Relaxed structures from a DFT study of interstitial H inside the layer in free-standing monolayer 2H-MoTe2

They can include metastable forms and reference structures, such as a clean host or a free molecule. Learned potentials proposed many of the starting structures, and made any amorphous part.

A slab (HMo36Te72, charge -1), relaxed in r2SCAN+rVV10:
109
Lattice="21.2375 0 0 -10.6187 18.3922 0 0 0 20" pbc="T T F"
Te 7.004 14.26 8.12
Te 7.08 2.043 8.208
Te 10.622 2.044 8.212
Te 14.168 2.037 8.218
Te 17.707 2.041 8.201
Te 0.014 2.093 8.167
Te 3.536 2.059 8.227
Te -1.768 5.11 8.226
Te 1.774 5.132 8.202
Te 5.311 5.115 8.213
Te 8.852 5.111 8.212
Te 12.391 5.11 8.207
Te 15.93 5.11 8.208
Te -3.538 8.175 8.205
Te -0.003 8.18 8.208
Te 3.533 8.177 8.207
Te 7.078 8.176 8.202
Te 10.619 8.185 8.219
Te 14.16 8.175 8.209
Te -5.308 11.24 8.227
Te -1.766 11.234 8.208
Te 1.762 11.235 8.2
Te 5.294 11.226 8.212
Te 12.391 11.248 8.202
Te 8.838 11.252 8.212
Te -7.029 14.292 8.168
Te -3.518 14.296 8.202
Te -0.001 14.297 8.207
Te 3.521 14.298 8.212
Te -8.822 17.386 8.2
Te -5.298 17.358 8.227
Te -1.764 17.368 8.213
Te 1.771 17.367 8.201
Te 5.315 17.354 8.211
Te 10.636 14.329 8.265
Te 8.879 17.372 8.265
Mo 3.55 0.006 10.005
Mo 7.094 0.005 10.005
Mo 17.675 0.019 10.001
Mo 0.113 0.135 10.003
Mo -1.755 3.047 10.003
Mo 1.742 3.11 10.004
Mo 5.322 3.075 10.004
Mo 8.849 3.065 10.003
Mo 12.393 3.07 10.002
Mo 15.946 3.07 10.002
Mo 0.013 6.147 10.004
Mo 3.537 6.142 10.004
Mo 7.083 6.141 10.003
Mo 10.625 6.132 10.003
Mo 14.158 6.13 10.003
Mo 17.69 6.14 10.004
Mo -1.772 9.194 10.004
Mo 1.765 9.203 10.003
Mo 5.306 9.182 10.001
Mo 8.832 9.204 10.002
Mo 12.401 9.208 10.003
Mo 15.933 9.184 10.005
Mo 3.52 12.249 10
Mo 10.625 12.232 10.002
Mo -7.088 12.283 10.005
Mo -3.519 12.264 10.005
Mo 0.003 12.253 10.003
Mo 7.051 12.278 10
Mo 8.655 15.215 10.001
Mo -5.285 15.279 10.005
Mo -1.761 15.317 10.004
Mo 1.756 15.33 10.001
Mo 5.31 15.294 10
Mo -8.676 15.357 10.004
H 10.082 16.038 10.004
Mo 0.012 18.389 10.002
Mo 3.539 18.372 10
Te 10.634 14.329 11.739
Te 8.877 17.372 11.738
Te 7.081 2.044 11.8
Te 10.624 2.044 11.793
Te 14.168 2.036 11.785
Te 17.706 2.039 11.803
Te 0.013 2.092 11.84
Te 3.535 2.059 11.783
Te -1.768 5.109 11.782
Te 1.774 5.132 11.807
Te 5.312 5.116 11.794
Te 8.852 5.112 11.793
Te 12.391 5.109 11.799
Te 15.929 5.109 11.798
Te -3.538 8.175 11.804
Te -0.002 8.181 11.8
Te 3.534 8.179 11.798
Te 7.078 8.177 11.802
Te 10.617 8.186 11.786
Te 14.159 8.174 11.798
Te -5.308 11.24 11.783
Te -1.765 11.235 11.8
Te 1.764 11.236 11.804
Te 5.295 11.227 11.789
Te 12.389 11.248 11.804
Te 8.837 11.253 11.79
Te -7.031 14.292 11.842
Te -3.517 14.296 11.807
Te 0.002 14.298 11.798
Te 3.522 14.298 11.788
Te -8.823 17.386 11.807
Te -5.298 17.358 11.783
Te -1.762 17.368 11.794
Te 1.772 17.367 11.801
Te 5.315 17.353 11.79
Te 7.002 14.26 11.88

A slab (HMo36Te72, charge -1, net moment 2 μB), relaxed in HSE06:
109
Lattice="21.0747 0 0 -10.5374 18.2512 0 0 0 20" pbc="T T F"
Te 0 2.086 8.144
Te -6.939 14.15 8.132
Te 6.94 14.151 8.132
Te 3.508 2.035 8.216
Te 7.021 2.025 8.221
Te 10.537 2.03 8.215
Te 14.053 2.025 8.221
Te 17.566 2.035 8.216
Te -1.759 5.076 8.219
Te 1.76 5.076 8.218
Te 5.272 5.075 8.211
Te 8.783 5.074 8.214
Te 12.292 5.074 8.214
Te 15.803 5.075 8.211
Te -3.507 8.108 8.209
Te 0 8.11 8.209
Te 3.507 8.108 8.209
Te 7.025 8.115 8.21
Te 10.538 8.129 8.222
Te 14.05 8.115 8.211
Te -5.252 11.138 8.219
Te -1.748 11.143 8.208
Te 1.749 11.143 8.207
Te 5.252 11.138 8.218
Te 8.775 11.174 8.217
Te 12.301 11.174 8.217
Te -3.487 14.185 8.216
Te 0 14.184 8.209
Te 3.487 14.185 8.216
Te -5.257 17.222 8.219
Te -1.749 17.234 8.21
Te 1.749 17.234 8.21
Te 5.258 17.222 8.218
Te 10.538 14.259 8.278
Te -8.766 17.236 8.253
Te 8.767 17.237 8.253
Mo 3.552 0.019 10.001
Mo 10.538 -0.001 10
Mo 17.522 0.02 10
Mo 0 0.167 10.001
Mo -1.735 3.046 10
Mo 1.735 3.047 10
Mo 8.782 3.046 10
Mo 12.292 3.046 10
Mo 5.263 3.055 10
Mo 15.812 3.055 10
Mo 0.001 6.094 10
Mo 3.519 6.089 10
Mo 7.028 6.089 9.999
Mo 10.538 6.089 9.999
Mo 14.047 6.088 10
Mo 17.556 6.09 10
Mo -5.26 9.109 10
Mo -1.752 9.121 9.999
Mo 1.752 9.121 9.999
Mo 5.26 9.109 9.999
Mo 8.767 9.139 9.999
Mo 12.309 9.139 10
Mo -6.994 12.18 10
Mo -3.489 12.154 10
Mo 0.001 12.156 9.999
Mo 3.49 12.153 9.999
Mo 6.994 12.18 9.999
Mo 10.538 12.156 10
Mo -8.564 15.109 10.001
Mo 8.565 15.109 10
Mo -5.253 15.173 10
Mo -1.738 15.207 10
Mo 1.738 15.207 9.999
Mo 5.254 15.174 10
H 10.538 16.747 10
Mo -3.499 18.237 10
Mo 3.499 18.237 10
Te 10.538 14.258 11.723
Te -8.766 17.236 11.749
Te 8.766 17.236 11.748
Te 3.509 2.035 11.785
Te 7.022 2.025 11.779
Te 10.537 2.03 11.785
Te 14.053 2.025 11.778
Te 17.566 2.035 11.785
Te -1.759 5.077 11.781
Te 1.76 5.077 11.781
Te 5.273 5.075 11.788
Te 8.783 5.074 11.785
Te 12.292 5.074 11.785
Te 15.803 5.075 11.788
Te -3.507 8.108 11.79
Te 0 8.111 11.79
Te 3.508 8.108 11.79
Te 7.025 8.115 11.788
Te 10.538 8.129 11.777
Te 14.05 8.115 11.788
Te -5.252 11.137 11.781
Te -1.748 11.142 11.791
Te 1.749 11.143 11.791
Te 5.252 11.137 11.78
Te 8.774 11.174 11.782
Te 12.301 11.174 11.782
Te -3.486 14.185 11.783
Te 0.001 14.184 11.79
Te 3.487 14.185 11.783
Te -5.257 17.221 11.782
Te -1.749 17.234 11.789
Te 1.749 17.234 11.789
Te 5.257 17.222 11.781
Te 0 2.086 11.857
Te -6.939 14.15 11.868
Te 6.94 14.15 11.867

A slab (HMo36Te72, charge -1), relaxed in HSE06:
109
Lattice="21.0747 0 0 -10.5374 18.2512 0 0 0 20" pbc="T T F"
Te 6.931 14.141 8.117
Te 3.512 2.05 8.23
Te 7.029 2.028 8.211
Te 10.544 2.027 8.217
Te 14.062 2.019 8.226
Te 17.572 2.022 8.204
Te 0.016 2.078 8.168
Te -1.755 5.067 8.231
Te 1.76 5.093 8.203
Te 5.274 5.078 8.216
Te 8.787 5.072 8.217
Te 12.297 5.07 8.21
Te 15.807 5.07 8.213
Te -3.513 8.112 8.207
Te -0.005 8.115 8.211
Te 3.505 8.112 8.212
Te 7.023 8.113 8.205
Te 10.537 8.125 8.226
Te 14.05 8.112 8.213
Te -1.756 11.146 8.211
Te 1.744 11.145 8.204
Te 5.247 11.135 8.22
Te -5.273 11.156 8.232
Te 8.765 11.168 8.219
Te 12.29 11.165 8.204
Te -6.979 14.186 8.171
Te -3.493 14.186 8.204
Te -0.004 14.186 8.212
Te 3.486 14.184 8.219
Te -5.253 17.226 8.231
Te -1.747 17.234 8.216
Te 1.757 17.232 8.205
Te 5.273 17.216 8.219
Te -8.748 17.262 8.205
Te 10.545 14.23 8.285
Te 8.812 17.23 8.284
Mo 3.528 0.012 10.001
Mo 7.045 0.005 10
Mo 17.535 0.022 10
Mo 0.121 0.136 10
Mo -1.741 3.018 10
Mo 8.783 3.041 10
Mo 12.299 3.047 10
Mo 15.828 3.047 10
Mo 1.73 3.09 10
Mo 5.286 3.055 10
Mo 0.014 6.098 10
Mo 3.51 6.092 10
Mo 7.031 6.096 10
Mo 10.547 6.084 10
Mo 14.048 6.082 10
Mo 17.553 6.094 10
Mo -1.762 9.122 10
Mo 1.748 9.13 10
Mo 5.265 9.106 10
Mo 8.759 9.134 10
Mo 12.308 9.142 10
Mo 15.809 9.113 10
Mo 10.541 12.135 10
Mo -3.494 12.171 10
Mo 0 12.156 10
Mo 3.484 12.15 10
Mo 6.988 12.181 10
Mo 14.032 12.192 10
Mo 8.554 15.081 10
Mo -5.243 15.162 10.001
Mo -1.751 15.2 10
Mo 1.737 15.212 10
Mo 5.26 15.17 10
Mo -8.607 15.255 10
H 9.969 15.898 10.001
Mo 0.014 18.246 10
Mo 3.509 18.226 10
Te 10.545 14.23 11.715
Te 8.812 17.23 11.716
Te 7.03 2.028 11.79
Te 10.544 2.027 11.783
Te 14.062 2.019 11.774
Te 17.572 2.022 11.797
Te 0.016 2.077 11.832
Te 3.512 2.05 11.771
Te -1.755 5.068 11.769
Te 1.76 5.093 11.797
Te 5.274 5.078 11.784
Te 8.787 5.072 11.783
Te 12.297 5.07 11.79
Te 15.807 5.07 11.787
Te -3.513 8.112 11.793
Te -0.005 8.116 11.789
Te 3.505 8.112 11.788
Te 7.023 8.113 11.795
Te 10.537 8.125 11.774
Te 14.05 8.112 11.788
Te -1.756 11.146 11.789
Te 1.744 11.145 11.796
Te 5.247 11.135 11.78
Te -5.272 11.156 11.768
Te 8.765 11.167 11.781
Te 12.29 11.165 11.797
Te -6.98 14.186 11.83
Te -3.492 14.186 11.796
Te -0.004 14.186 11.788
Te 3.485 14.184 11.781
Te -5.253 17.226 11.77
Te -1.747 17.234 11.784
Te 1.757 17.232 11.794
Te 5.272 17.216 11.781
Te -8.748 17.262 11.796
Te 6.931 14.141 11.883

A slab (HMo36Te72, charge -1), relaxed in HSE06:
109
Lattice="21.0747 0 0 -10.5374 18.2512 0 0 0 20" pbc="T T F"
Te 0 2.1 8.136
Te -6.949 14.15 8.137
Te 6.95 14.15 8.136
Te 3.504 2.036 8.215
Te 7.018 2.024 8.219
Te 10.537 2.029 8.208
Te 14.056 2.025 8.218
Te 17.57 2.038 8.214
Te -1.759 5.082 8.216
Te 1.76 5.082 8.215
Te 5.271 5.074 8.205
Te 8.782 5.072 8.209
Te 12.293 5.072 8.208
Te 15.805 5.075 8.205
Te -3.506 8.111 8.204
Te 0 8.114 8.203
Te 3.507 8.11 8.204
Te 7.024 8.112 8.206
Te 10.538 8.125 8.215
Te 14.052 8.113 8.207
Te -5.251 11.137 8.211
Te -1.749 11.147 8.203
Te 1.749 11.146 8.203
Te 5.252 11.137 8.21
Te 8.772 11.167 8.215
Te 12.303 11.167 8.216
Te -3.494 14.189 8.216
Te 0 14.188 8.203
Te 3.494 14.189 8.215
Te -5.264 17.225 8.214
Te -1.751 17.235 8.206
Te 1.751 17.235 8.205
Te 5.263 17.226 8.212
Te 10.538 14.229 8.261
Te -8.773 17.233 8.263
Te 8.774 17.235 8.262
Mo 3.553 0.022 10
Mo 10.538 0.001 9.995
Mo 17.522 0.024 9.999
Mo 0 0.197 10.002
Mo 8.783 3.044 9.994
Mo 12.292 3.044 9.994
Mo -1.734 3.053 9.999
Mo 1.734 3.054 9.999
Mo 5.26 3.057 9.997
Mo 15.815 3.058 9.996
Mo 0.001 6.1 9.996
Mo 3.521 6.093 9.995
Mo 7.026 6.085 9.994
Mo 10.538 6.087 9.993
Mo 14.05 6.086 9.994
Mo 17.554 6.093 9.996
Mo -5.259 9.112 9.995
Mo -1.75 9.124 9.994
Mo 1.752 9.124 9.994
Mo 5.26 9.111 9.994
Mo 8.769 9.132 9.994
Mo 12.307 9.132 9.995
Mo -6.988 12.174 9.997
Mo -3.493 12.153 9.995
Mo 0.001 12.161 9.994
Mo 3.494 12.153 9.994
Mo 6.988 12.173 9.996
Mo 10.538 12.15 9.997
Mo -8.592 15.095 10
Mo 8.593 15.094 9.999
Mo -5.264 15.182 9.998
Mo -1.738 15.21 9.995
Mo 1.739 15.21 9.994
Mo 5.265 15.183 9.996
H 10.531 16.799 10.002
Mo -3.504 18.235 9.997
Mo 3.503 18.236 9.996
Te 10.538 14.228 11.736
Te -8.773 17.232 11.739
Te 8.772 17.233 11.738
Te 3.506 2.039 11.783
Te 7.02 2.025 11.773
Te 10.537 2.03 11.781
Te 14.054 2.025 11.773
Te 17.568 2.039 11.783
Te -1.76 5.085 11.778
Te 1.761 5.085 11.778
Te 5.272 5.077 11.785
Te 8.783 5.073 11.779
Te 12.292 5.073 11.78
Te 15.803 5.077 11.786
Te -3.506 8.112 11.785
Te 0.001 8.116 11.786
Te 3.507 8.111 11.785
Te 7.024 8.112 11.782
Te 10.538 8.124 11.774
Te 14.052 8.112 11.782
Te -5.25 11.136 11.78
Te -1.748 11.146 11.785
Te 1.749 11.146 11.785
Te 5.25 11.136 11.779
Te 8.771 11.165 11.776
Te 12.304 11.165 11.777
Te -3.492 14.188 11.776
Te 0.001 14.187 11.786
Te 3.493 14.188 11.775
Te -5.261 17.225 11.783
Te -1.749 17.235 11.785
Te 1.75 17.235 11.785
Te 5.261 17.225 11.782
Te 0 2.103 11.864
Te -6.947 14.148 11.859
Te 6.948 14.148 11.857

A slab (HMo36Te72, charge -2, net moment 1 μB), relaxed in r2SCAN+rVV10:
109
Lattice="21.2375 0 0 -10.6187 18.3922 0 0 0 20" pbc="T T F"
Te 8.696 17.467 8.034
Te -7.003 14.263 8.123
Te 0 2.04 8.232
Te 3.529 2.03 8.208
Te 7.071 2.025 8.218
Te 10.607 2.046 8.211
Te 14.137 2.058 8.2
Te 17.664 2.081 8.213
Te -1.766 5.111 8.201
Te 1.769 5.125 8.188
Te 5.302 5.103 8.214
Te 8.84 5.115 8.207
Te 12.382 5.121 8.211
Te 15.926 5.127 8.208
Te -3.521 8.17 8.204
Te 0.008 8.171 8.209
Te 3.542 8.174 8.203
Te 7.08 8.184 8.215
Te 10.632 8.193 8.219
Te 14.173 8.176 8.198
Te -5.281 11.224 8.217
Te -1.748 11.229 8.196
Te 1.78 11.237 8.211
Te 5.298 11.234 8.188
Te 12.433 11.241 8.184
Te 8.857 11.252 8.203
Te -3.509 14.29 8.217
Te 0.016 14.294 8.203
Te 3.543 14.302 8.199
Te 7.088 14.309 8.238
Te -5.282 17.332 8.183
Te -1.76 17.359 8.198
Te 1.757 17.365 8.209
Te 5.265 17.382 8.213
Te 10.585 14.343 8.301
Te -8.891 17.379 8.299
Mo 14.122 0.022 10
Mo 17.663 0.024 10
Mo 1.795 3.123 10
Mo 5.302 3.057 10
Mo 8.842 3.069 10
Mo 12.379 3.073 10
Mo 15.891 3.091 10
Mo 19.446 3.089 10
Mo -3.527 6.136 10
Mo 0.004 6.128 10
Mo 3.523 6.139 10
Mo 7.074 6.134 10
Mo 10.613 6.137 10
Mo 14.159 6.145 10
Mo -5.29 9.173 10
Mo -1.757 9.198 10
Mo 1.778 9.192 10
Mo 5.294 9.208 10
Mo 8.853 9.208 10
Mo 12.433 9.209 10
Mo -3.499 12.24 10
Mo 7.05 12.203 10
Mo 10.674 12.168 10
Mo -7.043 12.273 10
Mo 0.006 12.253 10
Mo 3.549 12.264 10
Mo -8.636 15.202 10
Mo -5.297 15.292 10
Mo -1.737 15.324 10
Mo 1.775 15.314 10
Mo 5.276 15.336 10
Mo 8.736 15.614 10
H 10.315 16.532 9.999
Mo -3.525 18.349 10
Mo -6.966 18.383 10
Mo -0.009 18.387 10
Mo 10.326 18.358 10
Te 10.586 14.343 11.699
Te -8.891 17.379 11.701
Te 0 2.04 11.768
Te 3.529 2.03 11.792
Te 7.071 2.025 11.781
Te 10.607 2.046 11.789
Te 14.137 2.058 11.8
Te 17.664 2.081 11.787
Te -1.766 5.11 11.799
Te 1.769 5.125 11.811
Te 5.302 5.103 11.785
Te 8.84 5.115 11.792
Te 12.382 5.121 11.789
Te 15.926 5.127 11.792
Te -3.521 8.17 11.796
Te 0.008 8.171 11.791
Te 3.542 8.174 11.797
Te 7.08 8.184 11.785
Te 10.632 8.193 11.781
Te 14.173 8.176 11.801
Te -5.281 11.224 11.783
Te -1.748 11.229 11.804
Te 1.78 11.237 11.789
Te 5.298 11.234 11.812
Te 12.433 11.241 11.816
Te 8.857 11.252 11.797
Te -3.509 14.29 11.783
Te 0.016 14.294 11.797
Te 3.543 14.303 11.801
Te 7.088 14.309 11.762
Te -5.282 17.332 11.817
Te -1.76 17.359 11.801
Te 1.757 17.365 11.791
Te 5.265 17.382 11.787
Te -7.003 14.263 11.877
Te 8.696 17.467 11.966

A slab (HMo36Te72, charge -2, net moment 3 μB), relaxed in r2SCAN+rVV10:
109
Lattice="21.2375 0 0 -10.6187 18.3922 0 0 0 20" pbc="T T F"
Te 8.699 17.459 8.044
Te -7.01 14.266 8.125
Te 0.002 2.044 8.231
Te 3.532 2.031 8.206
Te 7.071 2.024 8.219
Te 10.607 2.045 8.211
Te 14.137 2.056 8.201
Te 17.666 2.079 8.212
Te -1.766 5.111 8.2
Te 1.77 5.125 8.188
Te 5.302 5.104 8.215
Te 8.84 5.114 8.206
Te 12.381 5.119 8.211
Te 15.926 5.126 8.207
Te -3.523 8.171 8.203
Te 0.007 8.171 8.21
Te 3.541 8.174 8.202
Te 7.079 8.183 8.215
Te 10.632 8.191 8.22
Te 14.173 8.175 8.198
Te -5.285 11.225 8.217
Te -1.751 11.23 8.195
Te 1.777 11.237 8.21
Te 5.297 11.232 8.189
Te 12.432 11.239 8.184
Te 8.856 11.251 8.205
Te -3.514 14.291 8.217
Te 0.013 14.293 8.203
Te 3.541 14.302 8.2
Te 7.083 14.303 8.234
Te -5.284 17.332 8.182
Te -1.762 17.358 8.198
Te 1.755 17.364 8.208
Te 5.264 17.381 8.213
Te 10.585 14.337 8.301
Te -8.893 17.384 8.3
Mo 14.121 0.019 9.999
Mo 17.661 0.023 9.999
Mo 1.8 3.123 9.999
Mo 5.302 3.056 10
Mo 8.842 3.07 10
Mo 12.379 3.071 10
Mo 15.893 3.089 9.999
Mo 19.445 3.09 9.999
Mo -3.528 6.136 9.999
Mo 0.004 6.127 9.999
Mo 3.522 6.14 9.999
Mo 7.075 6.133 10
Mo 10.611 6.135 10
Mo 14.159 6.144 10
Mo -5.293 9.173 10
Mo -1.76 9.199 9.999
Mo 1.777 9.192 9.999
Mo 5.292 9.207 10
Mo 8.853 9.207 10.001
Mo 12.434 9.207 10
Mo -3.502 12.24 10
Mo 7.048 12.203 10.001
Mo 10.676 12.167 10.001
Mo -7.048 12.274 10
Mo 0.003 12.252 10
Mo 3.547 12.262 10
Mo -8.643 15.208 10.001
Mo -5.303 15.294 10
Mo -1.74 15.324 10
Mo 1.773 15.314 10
Mo 5.277 15.334 10
Mo 8.731 15.593 10.001
H 10.303 16.534 10
Mo -3.526 18.347 10
Mo -6.966 18.387 10
Mo -0.01 18.385 10
Mo 10.332 18.366 10
Te 10.585 14.337 11.701
Te -8.893 17.385 11.7
Te 0.002 2.045 11.768
Te 3.532 2.032 11.794
Te 7.071 2.024 11.781
Te 10.607 2.045 11.788
Te 14.138 2.056 11.798
Te 17.666 2.079 11.786
Te -1.766 5.111 11.798
Te 1.769 5.125 11.81
Te 5.301 5.104 11.785
Te 8.84 5.114 11.794
Te 12.382 5.119 11.788
Te 15.926 5.126 11.791
Te -3.523 8.17 11.796
Te 0.006 8.171 11.789
Te 3.541 8.174 11.797
Te 7.079 8.183 11.785
Te 10.632 8.191 11.781
Te 14.173 8.174 11.802
Te -5.284 11.225 11.782
Te -1.751 11.229 11.804
Te 1.777 11.236 11.789
Te 5.296 11.232 11.811
Te 12.433 11.238 11.817
Te 8.856 11.251 11.797
Te -3.513 14.291 11.782
Te 0.013 14.293 11.796
Te 3.541 14.302 11.8
Te 7.082 14.303 11.767
Te -5.284 17.332 11.818
Te -1.761 17.358 11.802
Te 1.755 17.364 11.792
Te 5.265 17.382 11.786
Te -7.01 14.266 11.876
Te 8.698 17.46 11.956

A slab (HMo36Te72, charge -2, net moment 3 μB), relaxed in HSE06:
109
Lattice="21.0747 0 0 -10.5374 18.2512 0 0 0 20" pbc="T T F"
Te -6.942 14.147 8.13
Te 8.621 17.329 8.061
Te -0.013 2.041 8.233
Te 3.493 2.012 8.235
Te 7.013 2.006 8.229
Te 10.522 2.032 8.219
Te 14.021 2.045 8.212
Te 17.52 2.07 8.219
Te -1.756 5.08 8.212
Te 1.752 5.1 8.187
Te 5.258 5.065 8.22
Te 8.768 5.078 8.225
Te 12.282 5.082 8.219
Te 15.8 5.09 8.218
Te -3.496 8.109 8.211
Te 0.005 8.113 8.218
Te 3.514 8.111 8.219
Te 7.024 8.124 8.22
Te 10.55 8.134 8.231
Te 14.067 8.108 8.21
Te -5.235 11.134 8.227
Te -1.735 11.141 8.206
Te 1.758 11.149 8.218
Te 5.241 11.143 8.188
Te 12.361 11.141 8.175
Te 8.786 11.178 8.237
Te -3.478 14.176 8.226
Te 0.011 14.182 8.211
Te 3.504 14.19 8.212
Te 7.007 14.2 8.234
Te -5.224 17.185 8.174
Te -1.744 17.225 8.209
Te 1.737 17.233 8.217
Te 5.211 17.252 8.22
Te 10.504 14.227 8.321
Te -8.825 17.25 8.32
Mo 10.528 -0.002 10.003
Mo 14.006 0.022 10.002
Mo 17.502 0.035 10
Mo 5.265 3.042 10.002
Mo 8.771 3.04 10.003
Mo 1.752 3.13 10.001
Mo 12.276 3.052 10.003
Mo 15.765 3.069 10.002
Mo 19.284 3.074 10.001
Mo -3.504 6.094 10.003
Mo 0.005 6.089 10.002
Mo 3.495 6.086 10.003
Mo 7.008 6.094 10.004
Mo 10.534 6.093 10.004
Mo 14.046 6.093 10.004
Mo -5.248 9.099 10.004
Mo -1.747 9.127 10.003
Mo 1.757 9.125 10.003
Mo 5.258 9.139 10.004
Mo 8.779 9.129 10.004
Mo 12.344 9.136 10.004
Mo -3.469 12.143 10.003
Mo 6.946 12.127 10.002
Mo 10.651 12.061 10.003
Mo -6.982 12.169 10.003
Mo 0.004 12.159 10.003
Mo 3.51 12.161 10.003
Mo -8.554 15.079 10.001
Mo -5.248 15.172 10.002
Mo -1.723 15.205 10.003
Mo 1.751 15.197 10.003
Mo 5.224 15.223 10.001
Mo 8.645 15.468 10
H 10.213 16.41 9.999
Mo -6.875 18.206 10.001
Mo -3.496 18.203 10.002
Mo 10.245 18.239 9.999
Te 10.504 14.229 11.682
Te -8.826 17.25 11.681
Te -0.013 2.04 11.768
Te 3.492 2.011 11.767
Te 7.012 2.006 11.776
Te 10.522 2.032 11.788
Te 14.022 2.044 11.793
Te 17.521 2.069 11.783
Te -1.756 5.079 11.792
Te 1.751 5.098 11.817
Te 5.257 5.064 11.786
Te 8.768 5.077 11.783
Te 12.283 5.082 11.788
Te 15.801 5.089 11.788
Te -3.496 8.108 11.795
Te 0.005 8.112 11.788
Te 3.513 8.111 11.787
Te 7.023 8.124 11.787
Te 10.55 8.134 11.777
Te 14.067 8.107 11.798
Te -5.235 11.134 11.78
Te -1.735 11.141 11.801
Te 1.758 11.149 11.789
Te 5.241 11.143 11.818
Te 12.361 11.142 11.831
Te 8.786 11.18 11.769
Te -3.479 14.177 11.779
Te 0.011 14.183 11.795
Te 3.505 14.191 11.793
Te 7.008 14.201 11.769
Te -5.225 17.186 11.829
Te -1.744 17.225 11.797
Te 1.737 17.233 11.788
Te 5.212 17.252 11.783
Te -6.943 14.149 11.874
Te 8.622 17.33 11.939

A slab (HMo36Te72, charge -2, net moment 1 μB), relaxed in HSE06:
109
Lattice="21.0747 0 0 -10.5374 18.2512 0 0 0 20" pbc="T T F"
Te -6.94 14.147 8.129
Te 8.616 17.329 8.052
Te -0.015 2.036 8.238
Te 3.492 2.013 8.234
Te 7.011 2.007 8.227
Te 10.52 2.033 8.217
Te 14.019 2.046 8.209
Te 17.519 2.07 8.219
Te -1.757 5.079 8.209
Te 1.75 5.101 8.184
Te 5.255 5.067 8.218
Te 8.766 5.078 8.221
Te 12.28 5.083 8.216
Te 15.799 5.09 8.217
Te -3.497 8.108 8.209
Te 0.003 8.112 8.217
Te 3.512 8.113 8.216
Te 7.022 8.125 8.218
Te 10.548 8.133 8.227
Te 14.064 8.108 8.207
Te -5.236 11.133 8.225
Te -1.736 11.142 8.204
Te 5.241 11.145 8.187
Te 12.357 11.143 8.177
Te 1.758 11.151 8.216
Te 8.783 11.178 8.231
Te -3.478 14.177 8.224
Te 0.011 14.184 8.21
Te 3.505 14.193 8.21
Te 7.012 14.204 8.235
Te -5.228 17.187 8.173
Te -1.746 17.226 8.207
Te 1.735 17.234 8.216
Te 5.21 17.254 8.219
Te 10.508 14.228 8.317
Te -8.83 17.252 8.318
Mo 10.525 -0.001 10.001
Mo 14.004 0.024 10.001
Mo 17.503 0.034 10.001
Mo 5.264 3.043 10.001
Mo 8.769 3.041 10.001
Mo 1.755 3.133 10
Mo 12.274 3.054 10.001
Mo 15.762 3.068 10.001
Mo 19.28 3.076 10.001
Mo -3.504 6.095 10.001
Mo 0.002 6.088 10.001
Mo 3.492 6.089 10.001
Mo 7.006 6.094 10.001
Mo 10.531 6.094 10.001
Mo 14.043 6.094 10.001
Mo -5.249 9.098 10.001
Mo -1.749 9.127 10.001
Mo 1.757 9.126 10.001
Mo 5.256 9.141 10.001
Mo 8.778 9.13 10.001
Mo 12.34 9.135 10.001
Mo -3.47 12.143 10.001
Mo 6.95 12.126 10.001
Mo 10.64 12.063 10
Mo -6.983 12.169 10.001
Mo 0.003 12.159 10.001
Mo 3.509 12.164 10.001
Mo -8.551 15.083 10
Mo -5.248 15.172 10.001
Mo -1.724 15.206 10.001
Mo 1.751 15.199 10.001
Mo 5.225 15.225 10
Mo 8.651 15.478 10
H 10.226 16.403 10
Mo -6.879 18.209 10
Mo -3.499 18.204 10.001
Mo 10.232 18.228 10
Te 10.508 14.229 11.683
Te -8.83 17.252 11.681
Te -0.015 2.036 11.763
Te 3.492 2.013 11.767
Te 7.011 2.007 11.774
Te 10.52 2.033 11.785
Te 14.019 2.046 11.792
Te 17.519 2.07 11.782
Te -1.757 5.079 11.793
Te 1.75 5.1 11.817
Te 5.255 5.066 11.784
Te 8.766 5.078 11.781
Te 12.28 5.083 11.786
Te 15.799 5.089 11.785
Te -3.497 8.108 11.793
Te 0.003 8.112 11.786
Te 3.512 8.113 11.786
Te 7.022 8.125 11.783
Te 10.548 8.134 11.775
Te 14.064 8.108 11.795
Te -5.236 11.133 11.777
Te -1.736 11.142 11.799
Te 5.241 11.146 11.815
Te 12.356 11.143 11.824
Te 1.758 11.151 11.786
Te 8.783 11.178 11.77
Te -3.479 14.177 11.778
Te 0.011 14.184 11.792
Te 3.505 14.193 11.791
Te 7.013 14.204 11.765
Te -5.228 17.187 11.828
Te -1.746 17.226 11.795
Te 1.735 17.234 11.786
Te 5.21 17.254 11.782
Te -6.941 14.148 11.872
Te 8.616 17.329 11.948
